Relaxed structures from a DFT study of SiH2CH3 adsorbed on Si-terminated C54-TiSi2(111)

They can include metastable forms and reference structures, such as a clean host or a free molecule. Learned potentials proposed many of the starting structures, and made any amorphous part.

A slab (CH5Si49Ti24), relaxed in rev-vdW-DF2 with the first 30 atoms held:
79
Lattice="11.8869 0 0 -3.2621 11.4608 0 0 0 22.5" pbc="T T F"
Si 0.07 2.651 6
Si 6.014 2.651 6
Si 2.945 6.471 6
Si 8.889 6.471 6
Si -0.123 10.292 6
Si 5.82 10.292 6
Si 3.042 1.896 6.934
Si 8.986 1.896 6.934
Si -0.026 5.716 6.934
Si 5.917 5.716 6.934
Si 2.849 9.536 6.934
Si 8.792 9.536 6.934
Ti 5.072 0.384 7.256
Ti 11.016 0.384 7.256
Ti 2.004 4.204 7.256
Ti 7.947 4.204 7.256
Ti -1.065 8.024 7.256
Ti 4.879 8.024 7.256
Ti -0.968 3.448 8.19
Ti 4.975 3.448 8.19
Ti 1.907 7.269 8.19
Ti 7.85 7.269 8.19
Ti -1.162 11.089 8.19
Ti 4.782 11.089 8.19
Si 1.062 1.936 8.512
Si 7.005 1.936 8.512
Si 3.937 5.757 8.512
Si 9.88 5.757 8.512
Si 0.868 9.577 8.512
Si 6.812 9.577 8.512
Si 3.981 1.228 9.453
Si 9.937 1.217 9.456
Si 0.921 5.035 9.452
Si 6.873 5.03 9.455
Si 3.801 8.85 9.461
Si -2.146 8.852 9.455
Si 2.911 3.463 9.737
Si 8.866 3.455 9.728
Si -0.158 7.271 9.722
Si 5.795 7.271 9.727
Si 8.674 11.105 9.736
Si 2.696 11.105 9.76
Si -0.049 2.7 10.541
Si 5.887 2.686 10.52
Si 2.823 6.518 10.538
Si 8.768 6.523 10.538
Si -0.23 10.368 10.508
Si 5.737 10.361 10.507
Ti 1.991 1.186 11.148
Ti 7.942 1.185 11.141
Ti -1.08 5.006 11.118
Ti 4.866 5.005 11.13
Ti 1.786 8.815 11.108
Ti 7.732 8.822 11.125
Ti 10.86 0.472 11.883
Ti 1.831 4.282 11.893
Ti 7.828 4.294 11.877
Ti -1.226 8.087 11.886
Ti 4.741 8.077 11.89
Ti 4.909 0.479 12.01
Si 6.683 6.568 12.249
Si 3.768 2.781 12.276
Si 9.736 2.759 12.276
Si 0.728 6.581 12.252
Si 3.586 10.333 12.335
Si -2.38 10.394 12.273
Si -0.069 10.214 12.837
Si 0.185 2.626 12.903
Si 6.094 2.763 12.856
Si 9.013 6.441 12.904
Si 3.059 6.454 12.898
Si 5.96 10.245 12.858
H 4.878 0.559 14.054
Si 2.786 11.068 14.43
H 7.827 1.286 14.975
H 2.114 9.97 15.194
C 7.236 0.551 15.539
H 4.668 11.303 16.014
H 6.683 1.076 16.333

A slab (CH5Si49Ti24), relaxed in rev-vdW-DF2 with the first 30 atoms held:
79
Lattice="11.8869 0 0 -3.2621 11.4608 0 0 0 22.5" pbc="T T F"
Si 0.07 2.651 6
Si 6.014 2.651 6
Si 2.945 6.471 6
Si 8.889 6.471 6
Si -0.123 10.292 6
Si 5.82 10.292 6
Si 3.042 1.896 6.934
Si 8.986 1.896 6.934
Si -0.026 5.716 6.934
Si 5.917 5.716 6.934
Si 2.849 9.536 6.934
Si 8.792 9.536 6.934
Ti 5.072 0.384 7.256
Ti 11.016 0.384 7.256
Ti 2.004 4.204 7.256
Ti 7.947 4.204 7.256
Ti -1.065 8.024 7.256
Ti 4.879 8.024 7.256
Ti -0.968 3.448 8.19
Ti 4.975 3.448 8.19
Ti 1.907 7.269 8.19
Ti 7.85 7.269 8.19
Ti -1.162 11.089 8.19
Ti 4.782 11.089 8.19
Si 1.062 1.936 8.512
Si 7.005 1.936 8.512
Si 3.937 5.757 8.512
Si 9.88 5.757 8.512
Si 0.868 9.577 8.512
Si 6.812 9.577 8.512
Si 6.868 5.029 9.446
Si 4 1.206 9.459
Si 9.937 1.208 9.456
Si 0.935 5.034 9.456
Si 3.804 8.85 9.461
Si -2.156 8.855 9.451
Si 2.923 3.449 9.733
Si 8.864 3.455 9.721
Si -0.158 7.276 9.745
Si 5.799 7.271 9.72
Si 2.732 11.09 9.726
Si 8.671 11.097 9.736
Si -0.046 2.691 10.542
Si 5.888 2.695 10.545
Si 2.845 6.53 10.546
Si -0.254 10.32 10.526
Si 5.699 10.343 10.544
Si 8.789 6.551 10.605
Ti 1.993 1.176 11.126
Ti 7.934 1.18 11.125
Ti -1.07 4.996 11.115
Ti 4.879 5.005 11.125
Ti 1.798 8.825 11.14
Ti 7.732 8.828 11.112
Ti 10.869 0.447 11.897
Ti 4.955 0.453 11.886
Ti 7.793 4.228 11.884
Ti 1.874 4.255 11.897
Ti 4.767 8.072 11.903
Ti -1.195 8.071 11.984
Si 9.766 2.735 12.237
Si 0.78 6.545 12.209
Si 6.787 6.575 12.217
Si 3.824 2.745 12.256
Si -2.341 10.391 12.264
Si 3.629 10.377 12.26
Si 0.208 2.612 12.906
Si 6.158 2.591 12.914
Si 3.103 6.41 12.909
Si 5.965 10.241 12.904
Si -0.002 10.341 12.864
Si 9.111 6.089 12.993
H -0.815 8.24 13.913
Si -1.847 7.349 14.685
H 8.253 9.034 15.052
H -0.932 6.52 15.529
C 8.929 8.463 15.704
H -2.356 9.172 16.292
H 8.325 7.862 16.399

A slab (CH5Si49Ti24), relaxed in rev-vdW-DF2 with the first 30 atoms held:
79
Lattice="11.8869 0 0 -3.2621 11.4608 0 0 0 22.5" pbc="T T F"
Si 0.07 2.651 6
Si 6.014 2.651 6
Si 2.945 6.471 6
Si 8.889 6.471 6
Si -0.123 10.292 6
Si 5.82 10.292 6
Si 3.042 1.896 6.934
Si 8.986 1.896 6.934
Si -0.026 5.716 6.934
Si 5.917 5.716 6.934
Si 2.849 9.536 6.934
Si 8.792 9.536 6.934
Ti 5.072 0.384 7.256
Ti 11.016 0.384 7.256
Ti 2.004 4.204 7.256
Ti 7.947 4.204 7.256
Ti -1.065 8.024 7.256
Ti 4.879 8.024 7.256
Ti -0.968 3.448 8.19
Ti 4.975 3.448 8.19
Ti 1.907 7.269 8.19
Ti 7.85 7.269 8.19
Ti -1.162 11.089 8.19
Ti 4.782 11.089 8.19
Si 1.062 1.936 8.512
Si 7.005 1.936 8.512
Si 3.937 5.757 8.512
Si 9.88 5.757 8.512
Si 0.868 9.577 8.512
Si 6.812 9.577 8.512
Si 3.991 1.215 9.452
Si 9.941 1.208 9.455
Si 0.923 5.031 9.454
Si 6.871 5.029 9.461
Si -2.142 8.858 9.455
Si 3.788 8.868 9.454
Si 2.911 3.45 9.723
Si 8.863 3.449 9.726
Si -0.144 7.283 9.736
Si 2.719 11.103 9.737
Si 8.672 11.095 9.727
Si 5.765 7.285 9.756
Si -0.05 2.7 10.538
Si 5.89 2.697 10.539
Si 2.838 6.545 10.508
Si 8.807 6.543 10.514
Si -0.242 10.34 10.541
Si 5.692 10.327 10.523
Ti 1.99 1.185 11.118
Ti 7.935 1.185 11.129
Ti -1.087 4.999 11.121
Ti 4.855 4.994 11.108
Ti 1.797 8.825 11.149
Ti 7.751 8.83 11.135
Ti 4.902 0.46 11.893
Ti 10.896 0.471 11.879
Ti 1.843 4.266 11.885
Ti 7.813 4.255 11.89
Ti -1.223 8.111 11.884
Ti 4.714 8.112 12.008
Si 9.754 2.745 12.249
Si 3.798 2.76 12.253
Si 6.674 6.523 12.298
Si 0.683 6.569 12.271
Si -2.342 10.398 12.277
Si 3.581 10.418 12.277
Si 2.992 6.4 12.837
Si 0.197 2.619 12.905
Si 6.131 2.633 12.899
Si 9.041 6.414 12.871
Si -0.008 10.265 12.903
Si 5.905 10.393 12.862
H 4.702 8.176 14.052
Si 5.947 7.311 14.398
H 4.75 5.226 15.093
H 6.889 8.262 15.065
C 5.39 5.97 15.59
H 6.274 5.448 15.987
H 4.836 6.408 16.433

A slab (CH5Si49Ti24), relaxed in rev-vdW-DF2 with the first 30 atoms held:
79
Lattice="11.8869 0 0 -3.2621 11.4608 0 0 0 22.5" pbc="T T F"
Si 0.07 2.651 6
Si 6.014 2.651 6
Si 2.945 6.471 6
Si 8.889 6.471 6
Si -0.123 10.292 6
Si 5.82 10.292 6
Si 3.042 1.896 6.934
Si 8.986 1.896 6.934
Si -0.026 5.716 6.934
Si 5.917 5.716 6.934
Si 2.849 9.536 6.934
Si 8.792 9.536 6.934
Ti 5.072 0.384 7.256
Ti 11.016 0.384 7.256
Ti 2.004 4.204 7.256
Ti 7.947 4.204 7.256
Ti -1.065 8.024 7.256
Ti 4.879 8.024 7.256
Ti -0.968 3.448 8.19
Ti 4.975 3.448 8.19
Ti 1.907 7.269 8.19
Ti 7.85 7.269 8.19
Ti -1.162 11.089 8.19
Ti 4.782 11.089 8.19
Si 1.062 1.936 8.512
Si 7.005 1.936 8.512
Si 3.937 5.757 8.512
Si 9.88 5.757 8.512
Si 0.868 9.577 8.512
Si 6.812 9.577 8.512
Si 3.993 1.208 9.446
Si 9.946 1.214 9.456
Si 0.929 5.03 9.461
Si 6.854 5.035 9.452
Si -2.137 8.846 9.459
Si 3.8 8.849 9.456
Si 2.924 3.452 9.72
Si 8.852 3.457 9.744
Si -0.143 7.27 9.726
Si 5.796 7.277 9.737
Si 2.727 11.096 9.721
Si 8.673 11.089 9.732
Si -0.029 2.711 10.546
Si 2.825 6.523 10.546
Si 8.757 6.5 10.526
Si -0.249 10.336 10.544
Si 5.704 10.331 10.543
Si 5.913 2.73 10.602
Ti 2.003 1.184 11.124
Ti 7.939 1.175 11.114
Ti -1.077 5.006 11.138
Ti 4.859 5.007 11.119
Ti 1.797 8.822 11.124
Ti 7.743 8.817 11.128
Ti 4.919 0.41 11.884
Ti 10.887 0.435 11.896
Ti 1.888 4.251 11.903
Ti -1.181 8.094 11.886
Ti 4.73 8.088 11.899
Ti 7.818 4.252 11.986
Si 9.794 2.726 12.197
Si 3.906 2.755 12.213
Si 3.629 10.377 12.24
Si 0.757 6.558 12.259
Si 6.672 6.572 12.267
Si -2.312 10.386 12.256
Si 0.229 2.584 12.911
Si 3.095 6.414 12.906
Si 9.011 6.521 12.864
Si 0.022 10.233 12.914
Si 5.958 10.255 12.909
Si 6.216 2.294 12.992
H 8.182 4.435 13.914
Si 7.243 3.456 14.697
H 8.988 1.744 15.166
H 6.35 4.354 15.49
C 8.4 2.445 15.776
H 9.094 3.107 16.317
H 7.823 1.866 16.512

A slab (CH5Si49Ti24), relaxed in rev-vdW-DF2 with the first 30 atoms held:
79
Lattice="11.8869 0 0 -3.2621 11.4608 0 0 0 22.5" pbc="T T F"
Si 0.07 2.651 6
Si 6.014 2.651 6
Si 2.945 6.471 6
Si 8.889 6.471 6
Si -0.123 10.292 6
Si 5.82 10.292 6
Si 3.042 1.896 6.934
Si 8.986 1.896 6.934
Si -0.026 5.716 6.934
Si 5.917 5.716 6.934
Si 2.849 9.536 6.934
Si 8.792 9.536 6.934
Ti 5.072 0.384 7.256
Ti 11.016 0.384 7.256
Ti 2.004 4.204 7.256
Ti 7.947 4.204 7.256
Ti -1.065 8.024 7.256
Ti 4.879 8.024 7.256
Ti -0.968 3.448 8.19
Ti 4.975 3.448 8.19
Ti 1.907 7.269 8.19
Ti 7.85 7.269 8.19
Ti -1.162 11.089 8.19
Ti 4.782 11.089 8.19
Si 1.062 1.936 8.512
Si 7.005 1.936 8.512
Si 3.937 5.757 8.512
Si 9.88 5.757 8.512
Si 0.868 9.577 8.512
Si 6.812 9.577 8.512
Si 3.981 1.228 9.453
Si 9.937 1.217 9.456
Si 0.921 5.035 9.452
Si 6.873 5.03 9.455
Si 3.802 8.85 9.461
Si -2.146 8.852 9.455
Si 2.912 3.463 9.737
Si 8.866 3.455 9.728
Si -0.158 7.271 9.722
Si 5.795 7.271 9.727
Si 8.674 11.104 9.736
Si 2.696 11.105 9.76
Si -0.049 2.7 10.541
Si 5.887 2.686 10.521
Si 2.823 6.518 10.538
Si 8.769 6.523 10.538
Si -0.23 10.368 10.508
Si 5.737 10.361 10.507
Ti 1.991 1.186 11.148
Ti 7.943 1.185 11.141
Ti -1.08 5.006 11.118
Ti 4.866 5.005 11.13
Ti 1.786 8.814 11.108
Ti 7.732 8.821 11.125
Ti 10.86 0.472 11.883
Ti 1.831 4.282 11.893
Ti 7.828 4.294 11.877
Ti -1.226 8.087 11.885
Ti 4.741 8.077 11.89
Ti 4.909 0.479 12.01
Si 6.683 6.568 12.249
Si 3.769 2.781 12.276
Si 9.737 2.759 12.276
Si 0.728 6.581 12.252
Si 3.587 10.332 12.334
Si -2.38 10.394 12.273
Si -0.068 10.213 12.837
Si 0.185 2.626 12.904
Si 6.095 2.763 12.857
Si 9.013 6.441 12.904
Si 3.059 6.454 12.898
Si 5.96 10.244 12.858
H 4.88 0.559 14.055
Si 2.784 11.062 14.431
H 7.83 1.272 14.982
H 2.108 9.964 15.191
C 7.235 0.538 15.543
H 4.664 11.285 16.017
H 6.683 1.062 16.338
